Relaxed structures from a DFT study of Si on Cu's site at the 1/2⟨110⟩ 60° dislocation in Cu (Fm-3m)

They can include metastable forms and reference structures, such as a clean host or a free molecule. Learned potentials proposed many of the starting structures, and made any amorphous part.

The defect in the dipole's cell (Cu629Si), relaxed in PBEsol with the first 423 atoms held:
630
Lattice="38.3183 0 -0.6299 1.134 24.7042 0.6525 0 0 7.559" pbc="T T T"
Cu 37.302 9.267 -0.253
Cu 34.447 11.239 -0.177
Cu 31.819 0.883 -0.057
Cu 25.798 4.902 -0.086
Cu 21.376 4.965 -0.121
Cu 16.905 5.121 -0.135
Cu 22.924 6.986 -0.073
Cu 27.272 6.958 -0.053
Cu 31.613 7.018 -0.056
Cu 18.603 7.118 -0.092
Cu 35.933 7.139 -0.117
Cu 33.022 9.123 -0.106
Cu 30.176 11.139 -0.064
Cu 36.321 1.027 0.007
Cu 33.232 2.956 -0.027
Cu 37.722 3.107 0.033
Cu 30.205 4.933 -0.049
Cu 34.618 5.036 -0.019
Cu 24.434 9.028 -0.037
Cu 28.729 9.04 -0.048
Cu 20.152 9.137 -0.045
Cu 1.882 7.311 0.271
Cu 34.638 21.572 0.59
Cu 36.044 23.65 0.636
Cu 2.519 1.179 0.718
Cu 0.779 5.183 0.729
Cu 37.773 19.651 0.664
Cu 39.147 21.733 0.676
Cu 3.948 3.23 0.837
Cu 36.519 17.538 0.844
Cu 7.054 1.239 0.867
Cu 38.01 13.446 0.908
Cu 11.574 1.232 0.953
Cu 8.514 3.272 1.002
Cu 5.376 5.264 1.049
Cu 36.582 11.314 0.997
Cu 35.155 15.408 1.004
Cu 13.071 3.241 1.051
Cu 19.151 5.034 1.129
Cu 14.624 5.216 1.125
Cu 9.965 5.306 1.124
Cu 38.073 7.225 1.056
Cu 35.164 9.186 1.094
Cu 33.741 13.292 1.095
Cu 34.068 0.947 1.237
Cu 31.001 2.902 1.207
Cu 23.59 4.921 1.154
Cu 28.002 4.907 1.194
Cu 32.408 4.977 1.225
Cu 20.756 7.04 1.176
Cu 25.098 6.959 1.198
Cu 29.444 6.98 1.209
Cu 33.777 7.071 1.185
Cu 16.478 7.215 1.163
Cu 8.213 7.37 1.197
Cu 12.332 7.409 1.169
Cu 26.582 9.021 1.222
Cu 22.288 9.067 1.22
Cu 30.876 9.075 1.191
Cu 18.027 9.23 1.212
Cu 13.807 9.441 1.219
Cu 9.595 9.493 1.25
Cu 32.311 11.181 1.15
Cu 35.471 3.026 1.258
Cu 36.843 5.107 1.274
Cu 5.38 9.435 1.33
Cu 6.79 11.538 1.327
Cu 15.279 11.455 1.26
Cu 11.032 11.574 1.276
Cu 8.23 13.638 1.325
Cu 12.496 13.624 1.302
Cu 9.696 15.72 1.333
Cu 13.987 15.659 1.337
Cu 6.839 17.767 1.347
Cu 3.883 19.775 1.335
Cu 2.234 23.81 1.326
Cu 4.005 7.338 1.35
Cu 2.533 11.462 1.442
Cu 3.964 13.57 1.393
Cu 1.111 15.571 1.445
Cu 5.401 15.675 1.358
Cu 2.503 17.683 1.365
Cu 11.186 17.778 1.36
Cu 8.288 19.837 1.367
Cu 12.703 19.811 1.406
Cu 5.296 21.849 1.355
Cu 9.753 21.882 1.421
Cu 6.732 23.905 1.412
Cu 1.119 9.351 1.524
Cu 14.21 21.822 1.469
Cu 11.227 23.913 1.505
Cu 0.26 1.11 1.93
Cu 35.528 19.575 1.856
Cu 36.899 21.653 1.904
Cu 33.785 23.576 1.852
Cu 38.3 23.733 1.927
Cu 1.669 3.186 1.986
Cu 38.663 17.619 2.031
Cu 4.785 1.219 2.052
Cu 9.318 1.248 2.18
Cu 13.827 1.177 2.232
Cu 6.231 3.251 2.2
Cu 3.078 5.236 2.17
Cu 38.716 11.397 2.162
Cu 37.29 15.494 2.156
Cu 34.39 17.446 2.242
Cu 15.343 3.156 2.32
Cu 10.794 3.279 2.294
Cu 37.302 9.267 2.267
Cu 34.447 11.239 2.343
Cu 35.876 13.363 2.262
Cu 25.798 4.902 2.434
Cu 21.376 4.965 2.399
Cu 16.905 5.121 2.384
Cu 7.662 5.286 2.365
Cu 12.299 5.29 2.387
Cu 22.924 6.986 2.447
Cu 18.603 7.118 2.427
Cu 35.933 7.139 2.403
Cu 14.389 7.326 2.424
Cu 10.282 7.41 2.438
Cu 33.022 9.123 2.414
Cu 31.819 0.883 2.463
Cu 36.321 1.027 2.526
Cu 33.232 2.956 2.492
Cu 30.205 4.933 2.47
Cu 34.618 5.036 2.501
Cu 27.272 6.958 2.466
Cu 31.613 7.018 2.463
Cu 6.117 7.343 2.503
Cu 24.434 9.028 2.483
Cu 28.729 9.04 2.472
Cu 20.152 9.137 2.475
Cu 15.915 9.339 2.473
Cu 7.49 9.461 2.54
Cu 11.7 9.499 2.49
Cu 30.176 11.139 2.456
Cu 17.398 11.351 2.517
Cu 13.156 11.537 2.525
Cu 37.722 3.107 2.552
Cu 4.665 11.505 2.634
Cu 8.911 11.566 2.556
Cu 6.098 13.609 2.611
Cu 10.362 13.648 2.569
Cu 14.627 13.561 2.56
Cu 7.548 15.706 2.6
Cu 11.843 15.705 2.593
Cu 4.669 17.732 2.61
Cu 13.359 17.744 2.632
Cu 9.011 17.784 2.611
Cu 1.675 19.72 2.579
Cu 6.086 19.815 2.609
Cu 10.493 19.836 2.647
Cu 3.066 21.799 2.589
Cu 7.524 21.876 2.647
Cu 4.482 23.87 2.623
Cu 3.256 9.406 2.669
Cu 1.828 13.517 2.715
Cu 3.254 15.63 2.651
Cu 11.98 21.866 2.709
Cu 8.982 23.918 2.724
Cu 1.882 7.311 2.79
Cu 13.468 23.881 2.791
Cu 34.638 21.572 3.11
Cu 2.519 1.179 3.238
Cu 0.779 5.183 3.249
Cu 37.773 19.651 3.183
Cu 39.147 21.733 3.195
Cu 36.044 23.65 3.156
Cu 7.054 1.239 3.387
Cu 3.948 3.23 3.357
Cu 38.01 13.446 3.427
Cu 36.519 17.538 3.364
Cu 11.574 1.232 3.472
Cu 8.514 3.272 3.521
Cu 36.582 11.314 3.517
Cu 35.155 15.408 3.524
Cu 13.071 3.241 3.571
Cu 19.151 5.034 3.649
Cu 14.624 5.216 3.644
Cu 5.376 5.264 3.569
Cu 9.965 5.306 3.644
Cu 38.073 7.225 3.576
Cu 35.164 9.186 3.614
Cu 33.741 13.292 3.615
Cu 31.001 2.902 3.727
Cu 23.59 4.921 3.674
Cu 28.002 4.907 3.713
Cu 32.408 4.977 3.744
Cu 20.756 7.04 3.696
Cu 25.098 6.959 3.718
Cu 29.444 6.98 3.729
Cu 33.777 7.071 3.705
Cu 16.478 7.215 3.683
Cu 8.213 7.37 3.717
Cu 12.332 7.409 3.689
Cu 26.582 9.021 3.741
Cu 22.288 9.067 3.739
Cu 30.876 9.075 3.711
Cu 18.027 9.23 3.732
Cu 13.807 9.441 3.739
Cu 32.311 11.181 3.669
Cu 34.068 0.947 3.757
Cu 35.471 3.026 3.777
Cu 36.843 5.107 3.793
Cu 5.38 9.435 3.849
Cu 9.595 9.493 3.769
Cu 6.79 11.538 3.847
Cu 15.279 11.455 3.779
Cu 11.032 11.574 3.796
Cu 8.23 13.638 3.844
Cu 12.496 13.624 3.822
Cu 2.234 23.81 3.846
Cu 4.005 7.338 3.87
Cu 3.964 13.57 3.913
Cu 5.401 15.675 3.878
Cu 9.696 15.72 3.853
Cu 13.987 15.659 3.857
Cu 2.503 17.683 3.885
Cu 6.839 17.767 3.866
Cu 11.186 17.778 3.88
Cu 3.883 19.775 3.854
Cu 8.288 19.837 3.887
Cu 12.703 19.811 3.925
Cu 5.296 21.849 3.875
Cu 9.753 21.882 3.941
Cu 6.732 23.905 3.932
Cu 1.119 9.351 4.043
Cu 2.533 11.462 3.961
Cu 1.111 15.571 3.965
Cu 14.21 21.822 3.989
Cu 11.227 23.913 4.024
Cu 0.26 1.11 4.449
Cu 35.528 19.575 4.376
Cu 36.899 21.653 4.424
Cu 33.785 23.576 4.372
Cu 38.3 23.733 4.447
Cu 1.669 3.186 4.505
Cu 38.663 17.619 4.55
Cu 4.785 1.219 4.571
Cu 9.318 1.248 4.7
Cu 6.231 3.251 4.719
Cu 3.078 5.236 4.69
Cu 38.716 11.397 4.681
Cu 37.29 15.494 4.676
Cu 13.827 1.177 4.751
Cu 15.343 3.156 4.84
Cu 10.794 3.279 4.814
Cu 37.302 9.267 4.786
Cu 35.876 13.363 4.781
Cu 34.39 17.446 4.762
Cu 21.376 4.965 4.919
Cu 16.905 5.121 4.904
Cu 7.662 5.286 4.885
Cu 12.299 5.29 4.907
Cu 18.603 7.118 4.947
Cu 35.933 7.139 4.922
Cu 14.389 7.326 4.943
Cu 33.022 9.123 4.934
Cu 34.447 11.239 4.862
Cu 31.819 0.883 4.982
Cu 36.321 1.027 5.046
Cu 33.232 2.956 5.012
Cu 25.798 4.902 4.953
Cu 30.205 4.933 4.99
Cu 34.618 5.036 5.02
Cu 22.924 6.986 4.966
Cu 27.272 6.958 4.986
Cu 31.613 7.018 4.983
Cu 6.117 7.343 5.022
Cu 10.282 7.41 4.958
Cu 24.434 9.028 5.003
Cu 28.729 9.04 4.992
Cu 20.152 9.137 4.994
Cu 15.915 9.339 4.992
Cu 11.7 9.499 5.01
Cu 30.176 11.139 4.975
Cu 17.398 11.351 5.037
Cu 13.156 11.537 5.045
Cu 37.722 3.107 5.072
Cu 7.49 9.461 5.06
Cu 8.911 11.566 5.076
Cu 6.098 13.609 5.131
Cu 10.362 13.648 5.089
Cu 14.627 13.561 5.08
Cu 7.548 15.706 5.12
Cu 11.843 15.705 5.113
Cu 4.669 17.732 5.129
Cu 9.011 17.784 5.13
Cu 1.675 19.72 5.099
Cu 6.086 19.815 5.129
Cu 3.066 21.799 5.109
Cu 4.482 23.87 5.142
Cu 3.256 9.406 5.188
Cu 4.665 11.505 5.153
Cu 1.828 13.517 5.234
Cu 3.254 15.63 5.17
Cu 13.359 17.744 5.151
Cu 10.493 19.836 5.167
Cu 7.524 21.876 5.167
Cu 11.98 21.866 5.229
Cu 8.982 23.918 5.244
Cu 1.882 7.311 5.31
Cu 13.468 23.881 5.311
Cu 34.638 21.571 5.63
Cu 37.773 19.651 5.703
Cu 39.147 21.733 5.715
Cu 36.044 23.65 5.675
Cu 2.519 1.179 5.758
Cu 0.779 5.183 5.768
Cu 7.054 1.239 5.907
Cu 3.948 3.23 5.877
Cu 38.01 13.446 5.947
Cu 36.519 17.538 5.883
Cu 11.574 1.232 5.992
Cu 8.514 3.272 6.041
Cu 36.582 11.314 6.036
Cu 35.155 15.408 6.043
Cu 13.071 3.241 6.09
Cu 5.376 5.264 6.088
Cu 38.073 7.225 6.096
Cu 35.164 9.186 6.133
Cu 33.741 13.292 6.134
Cu 31.001 2.902 6.247
Cu 23.59 4.921 6.194
Cu 28.002 4.907 6.233
Cu 19.151 5.034 6.168
Cu 14.624 5.216 6.164
Cu 9.965 5.306 6.164
Cu 20.756 7.04 6.215
Cu 25.098 6.959 6.237
Cu 29.444 6.98 6.249
Cu 33.777 7.071 6.224
Cu 16.478 7.215 6.202
Cu 8.213 7.37 6.236
Cu 12.332 7.409 6.209
Cu 30.876 9.075 6.231
Cu 32.311 11.181 6.189
Cu 34.068 0.947 6.277
Cu 35.471 3.026 6.297
Cu 32.408 4.977 6.264
Cu 36.843 5.107 6.313
Cu 26.582 9.021 6.261
Cu 22.288 9.067 6.259
Cu 18.027 9.23 6.251
Cu 13.807 9.441 6.258
Cu 9.595 9.493 6.289
Cu 15.279 11.455 6.299
Cu 11.032 11.574 6.316
Cu 12.496 13.624 6.342
Cu 4.005 7.338 6.389
Cu 5.38 9.435 6.369
Cu 6.79 11.538 6.367
Cu 3.964 13.57 6.433
Cu 8.23 13.638 6.364
Cu 5.401 15.675 6.397
Cu 9.696 15.72 6.373
Cu 13.987 15.659 6.377
Cu 2.503 17.683 6.404
Cu 6.839 17.767 6.386
Cu 11.186 17.778 6.4
Cu 3.883 19.775 6.374
Cu 8.288 19.837 6.406
Cu 12.703 19.811 6.445
Cu 5.296 21.849 6.395
Cu 2.234 23.81 6.365
Cu 2.533 11.462 6.481
Cu 1.111 15.571 6.484
Cu 14.21 21.822 6.509
Cu 9.753 21.882 6.461
Cu 6.732 23.905 6.452
Cu 11.227 23.913 6.544
Cu 1.119 9.351 6.563
Cu 35.528 19.575 6.895
Cu 36.899 21.653 6.944
Cu 33.785 23.576 6.892
Cu 0.26 1.11 6.969
Cu 1.669 3.186 7.025
Cu 38.3 23.733 6.966
Cu 4.785 1.219 7.091
Cu 38.663 17.619 7.07
Cu 9.318 1.248 7.22
Cu 6.231 3.251 7.239
Cu 3.078 5.236 7.209
Cu 38.716 11.397 7.201
Cu 37.29 15.494 7.196
Cu 13.827 1.177 7.271
Cu 10.794 3.279 7.334
Cu 35.876 13.363 7.301
Cu 34.39 17.446 7.281
Cu 15.343 3.156 7.359
Cu 7.662 5.286 7.405
Cu 12.299 5.29 7.426
Cu 6.117 7.343 7.542
Cu 14.389 7.326 7.463
Cu 10.282 7.41 7.478
Cu 15.915 9.339 7.512
Cu 11.7 9.499 7.53
Cu 7.49 9.461 7.58
Cu 17.398 11.351 7.556
Cu 13.156 11.537 7.565
Cu 8.911 11.566 7.595
Cu 10.362 13.648 7.61
Cu 14.627 13.561 7.599
Cu 7.548 15.706 7.64
Cu 11.843 15.705 7.633
Cu 4.669 17.732 7.649
Cu 1.675 19.72 7.619
Cu 6.086 19.815 7.648
Cu 3.066 21.799 7.628
Cu 3.256 9.406 7.708
Cu 4.665 11.505 7.673
Cu 6.098 13.609 7.651
Cu 3.254 15.63 7.69
Cu 13.359 17.744 7.671
Cu 9.011 17.784 7.651
Cu 10.493 19.836 7.686
Cu 7.524 21.876 7.688
Cu 11.98 21.866 7.75
Cu 4.482 23.87 7.662
Cu 1.828 13.517 7.754
Cu 8.982 23.918 7.763
Cu 13.468 23.881 7.83
Cu 18.339 0.991 -0.262
Cu 27.318 0.822 -0.156
Cu 22.832 0.851 -0.229
Cu 19.851 2.97 -0.183
Cu 24.317 2.869 -0.147
Cu 28.772 2.868 -0.083
Cu 31.608 13.244 -0.092
Cu 25.911 11.093 -0.017
Cu 21.646 11.16 -0.004
Cu 23.116 13.191 0.029
Cu 27.359 13.179 -0.007
Cu 28.777 15.286 0.005
Cu 30.152 17.398 0.034
Cu 24.563 15.249 0.062
Cu 25.981 17.322 0.112
Cu 21.834 17.355 0.13
Si 24.059 19.466 0.173
Cu 28.654 19.459 0.2
Cu 20.952 21.56 0.241
Cu 25.517 21.446 0.269
Cu 22.476 23.545 0.329
Cu 33.24 19.514 0.436
Cu 30.084 21.494 0.379
Cu 26.984 23.488 0.386
Cu 31.524 23.529 0.525
Cu 20.588 0.906 1.012
Cu 16.084 1.088 0.986
Cu 25.074 0.824 1.059
Cu 22.087 2.906 1.092
Cu 26.545 2.858 1.142
Cu 17.604 3.057 1.068
Cu 29.571 0.842 1.157
Cu 28.043 11.108 1.225
Cu 29.481 13.209 1.219
Cu 30.89 15.31 1.21
Cu 32.266 17.403 1.166
Cu 23.779 11.107 1.252
Cu 19.52 11.245 1.256
Cu 25.238 13.17 1.275
Cu 20.993 13.26 1.296
Cu 16.752 13.47 1.3
Cu 22.462 15.281 1.335
Cu 26.671 15.251 1.3
Cu 18.24 15.483 1.344
Cu 23.905 17.372 1.372
Cu 28.051 17.378 1.352
Cu 19.779 17.495 1.395
Cu 15.521 17.684 1.383
Cu 26.368 19.432 1.437
Cu 21.707 19.487 1.428
Cu 17.152 19.686 1.428
Cu 30.938 19.481 1.531
Cu 23.236 21.482 1.508
Cu 18.697 21.657 1.492
Cu 15.713 23.815 1.549
Cu 27.803 21.474 1.567
Cu 24.73 23.5 1.61
Cu 20.22 23.627 1.576
Cu 32.364 21.516 1.749
Cu 29.256 23.506 1.706
Cu 22.831 0.85 2.29
Cu 18.339 0.991 2.259
Cu 19.852 2.969 2.337
Cu 27.323 0.826 2.363
Cu 24.317 2.869 2.373
Cu 28.773 2.87 2.436
Cu 31.608 13.244 2.428
Cu 33.018 15.344 2.382
Cu 25.911 11.094 2.503
Cu 21.647 11.161 2.516
Cu 23.117 13.192 2.548
Cu 27.359 13.18 2.513
Cu 28.777 15.286 2.525
Cu 18.871 13.36 2.559
Cu 24.562 15.258 2.576
Cu 20.35 15.368 2.602
Cu 16.119 15.583 2.602
Cu 25.97 17.334 2.636
Cu 30.152 17.399 2.553
Cu 17.666 17.6 2.649
Cu 21.852 17.372 2.655
Cu 24.051 19.456 2.682
Cu 28.656 19.459 2.719
Cu 19.411 19.595 2.691
Cu 14.921 19.761 2.68
Cu 16.449 21.751 2.743
Cu 25.534 21.474 2.801
Cu 20.968 21.557 2.758
Cu 22.477 23.546 2.847
Cu 17.965 23.724 2.822
Cu 30.084 21.494 2.897
Cu 26.994 23.498 2.907
Cu 33.24 19.514 2.955
Cu 31.524 23.529 3.044
Cu 20.59 0.903 3.533
Cu 16.084 1.088 3.506
Cu 25.075 0.825 3.579
Cu 22.087 2.905 3.611
Cu 17.604 3.058 3.587
Cu 29.571 0.843 3.677
Cu 26.545 2.858 3.662
Cu 28.043 11.108 3.745
Cu 29.48 13.21 3.739
Cu 30.891 15.311 3.73
Cu 32.266 17.403 3.686
Cu 23.779 11.109 3.772
Cu 19.519 11.245 3.776
Cu 25.237 13.174 3.794
Cu 20.992 13.259 3.816
Cu 16.752 13.47 3.819
Cu 26.67 15.252 3.819
Cu 22.461 15.275 3.854
Cu 18.24 15.483 3.863
Cu 23.91 17.339 3.906
Cu 28.05 17.378 3.87
Cu 19.777 17.495 3.912
Cu 15.523 17.685 3.902
Cu 21.713 19.497 3.95
Cu 17.153 19.687 3.948
Cu 26.369 19.438 3.954
Cu 23.242 21.49 4.028
Cu 18.703 21.657 4.011
Cu 30.939 19.481 4.052
Cu 27.81 21.475 4.086
Cu 24.73 23.509 4.132
Cu 20.223 23.625 4.095
Cu 15.713 23.815 4.069
Cu 29.257 23.508 4.226
Cu 32.363 21.517 4.269
Cu 22.831 0.849 4.812
Cu 18.34 0.99 4.777
Cu 27.321 0.826 4.884
Cu 24.316 2.869 4.892
Cu 19.851 2.969 4.856
Cu 31.608 13.244 4.948
Cu 33.018 15.344 4.901
Cu 28.773 2.869 4.957
Cu 25.911 11.094 5.022
Cu 21.646 11.16 5.035
Cu 27.359 13.179 5.033
Cu 28.777 15.286 5.044
Cu 23.116 13.192 5.069
Cu 18.871 13.361 5.078
Cu 24.563 15.253 5.104
Cu 20.349 15.368 5.12
Cu 16.119 15.583 5.122
Cu 30.151 17.399 5.073
Cu 25.969 17.337 5.151
Cu 21.852 17.374 5.164
Cu 17.666 17.601 5.17
Cu 24.049 19.46 5.216
Cu 28.656 19.46 5.24
Cu 19.41 19.595 5.21
Cu 14.921 19.761 5.2
Cu 25.538 21.477 5.298
Cu 20.969 21.555 5.28
Cu 16.449 21.751 5.262
Cu 17.965 23.724 5.341
Cu 30.084 21.495 5.419
Cu 22.479 23.539 5.373
Cu 26.993 23.499 5.426
Cu 33.24 19.514 5.476
Cu 31.524 23.529 5.564
Cu 16.084 1.088 6.025
Cu 25.073 0.823 6.1
Cu 20.589 0.905 6.051
Cu 22.087 2.906 6.131
Cu 17.605 3.057 6.107
Cu 29.571 0.843 6.197
Cu 26.544 2.857 6.182
Cu 30.89 15.31 6.25
Cu 32.266 17.402 6.206
Cu 23.779 11.108 6.292
Cu 28.043 11.107 6.265
Cu 19.519 11.245 6.296
Cu 25.238 13.169 6.315
Cu 29.481 13.209 6.258
Cu 20.992 13.26 6.335
Cu 16.752 13.47 6.339
Cu 26.671 15.252 6.337
Cu 22.461 15.281 6.374
Cu 18.24 15.483 6.383
Cu 23.906 17.365 6.437
Cu 28.05 17.379 6.388
Cu 19.779 17.495 6.431
Cu 15.521 17.684 6.422
Cu 26.365 19.436 6.472
Cu 21.705 19.487 6.471
Cu 17.152 19.686 6.468
Cu 18.698 21.657 6.53
Cu 30.938 19.481 6.572
Cu 23.242 21.469 6.555
Cu 27.803 21.475 6.606
Cu 20.221 23.627 6.613
Cu 15.713 23.815 6.588
Cu 24.731 23.499 6.653
Cu 29.256 23.507 6.747
Cu 32.364 21.516 6.789
Cu 33.018 15.344 7.421
Cu 18.87 13.359 7.598
Cu 20.346 15.361 7.641
Cu 16.119 15.582 7.641
Cu 17.665 17.599 7.689
Cu 19.408 19.592 7.73
Cu 14.92 19.761 7.719
Cu 16.449 21.75 7.782
Cu 17.965 23.724 7.861
